Relaxed structures: HfTi2O

In HfTi2O, every O atom was replaced by C or N. Each began in the structure of HfTi2O, and the atoms and the lattice relaxed within its symmetry.

HfTi2O (Cmmm), relaxed in PBEsol (VASP):
{"group": "Cmmm", "cell": {"a": 4.559, "b": 8.292, "c": 2.989}, "sites": [["Hf", "2a", 0, 0, 0], ["O", "2b", 0, 0.5, 0], ["Ti", "4j", 0, 0.3273, 0.5]]}

HfTi2O (Cmmm), relaxed in BEEF-vdW (VASP):
{"group": "Cmmm", "cell": {"a": 4.638, "b": 8.387, "c": 3.026}, "sites": [["Hf", "2a", 0, 0, 0], ["O", "2b", 0, 0.5, 0], ["Ti", "4j", 0, 0.3259, 0.5]]}

HfTi2O (Cmmm), relaxed in LDA (Quantum ESPRESSO):
{"group": "Cmmm", "cell": {"a": 4.508, "b": 8.219, "c": 2.964}, "sites": [["Hf", "2a", 0, 0, 0], ["O", "2b", 0, 0.5, 0], ["Ti", "4j", 0, 0.3273, 0.5]]}

HfTi2C (Cmmm), relaxed in PBEsol (VASP):
{"group": "Cmmm", "cell": {"a": 4.572, "b": 8.667, "c": 3.062}, "sites": [["C", "2b", 0, 0.5, 0], ["Hf", "2a", 0, 0, 0], ["Ti", "4j", 0, 0.3377, 0.5]]}

HfTi2C (Cmmm), relaxed in BEEF-vdW (VASP):
{"group": "Cmmm", "cell": {"a": 4.624, "b": 8.742, "c": 3.097}, "sites": [["C", "2b", 0, 0.5, 0], ["Hf", "2a", 0, 0, 0], ["Ti", "4j", 0, 0.3377, 0.5]]}

HfTi2C (Cmmm), relaxed in LDA (Quantum ESPRESSO):
{"group": "Cmmm", "cell": {"a": 4.538, "b": 8.55, "c": 3.035}, "sites": [["C", "2b", 0, 0.5, 0], ["Hf", "2a", 0, 0, 0], ["Ti", "4j", 0, 0.3363, 0.5]]}

HfTi2N (Cmmm), relaxed in PBEsol (VASP):
{"group": "Cmmm", "cell": {"a": 4.544, "b": 8.393, "c": 3.029}, "sites": [["Hf", "2a", 0, 0, 0], ["N", "2b", 0, 0.5, 0], ["Ti", "4j", 0, 0.3379, 0.5]]}

HfTi2N (Cmmm), relaxed in BEEF-vdW (VASP):
{"group": "Cmmm", "cell": {"a": 4.605, "b": 8.475, "c": 3.063}, "sites": [["Hf", "2a", 0, 0, 0], ["N", "2b", 0, 0.5, 0], ["Ti", "4j", 0, 0.3374, 0.5]]}

HfTi2N (Cmmm), relaxed in LDA (Quantum ESPRESSO):
{"group": "Cmmm", "cell": {"a": 4.503, "b": 8.314, "c": 3.002}, "sites": [["Hf", "2a", 0, 0, 0], ["N", "2b", 0, 0.5, 0], ["Ti", "4j", 0, 0.3371, 0.5]]}

HfTi2C (Cmmm), held on the lattice of HfTi2O, relaxed in PBEsol (VASP):
{"group": "Cmmm", "cell": {"a": 4.559, "b": 8.292, "c": 2.989}, "sites": [["C", "2b", 0, 0.5, 0], ["Hf", "2a", 0, 0, 0], ["Ti", "4j", 0, 0.3317, 0.5]]}

HfTi2C (Cmmm), held on the lattice of HfTi2O, relaxed in BEEF-vdW (VASP):
{"group": "Cmmm", "cell": {"a": 4.638, "b": 8.386, "c": 3.026}, "sites": [["C", "2b", 0, 0.5, 0], ["Hf", "2a", 0, 0, 0], ["Ti", "4j", 0, 0.3324, 0.5]]}

HfTi2C (Cmmm), held on the lattice of HfTi2O, relaxed in LDA (Quantum ESPRESSO):
{"group": "Cmmm", "cell": {"a": 4.508, "b": 8.22, "c": 2.964}, "sites": [["C", "2b", 0, 0.5, 0], ["Hf", "2a", 0, 0, 0], ["Ti", "4j", 0, 0.3304, 0.5]]}

HfTi2C (Cmmm), held on the lattice of HfTi2O, relaxed in r2SCAN (VASP):
{"group": "Cmmm", "cell": {"a": 4.613, "b": 8.343, "c": 3.01}, "sites": [["C", "2b", 0, 0.5, 0], ["Hf", "2a", 0, 0, 0], ["Ti", "4j", 0, 0.3324, 0.5]]}
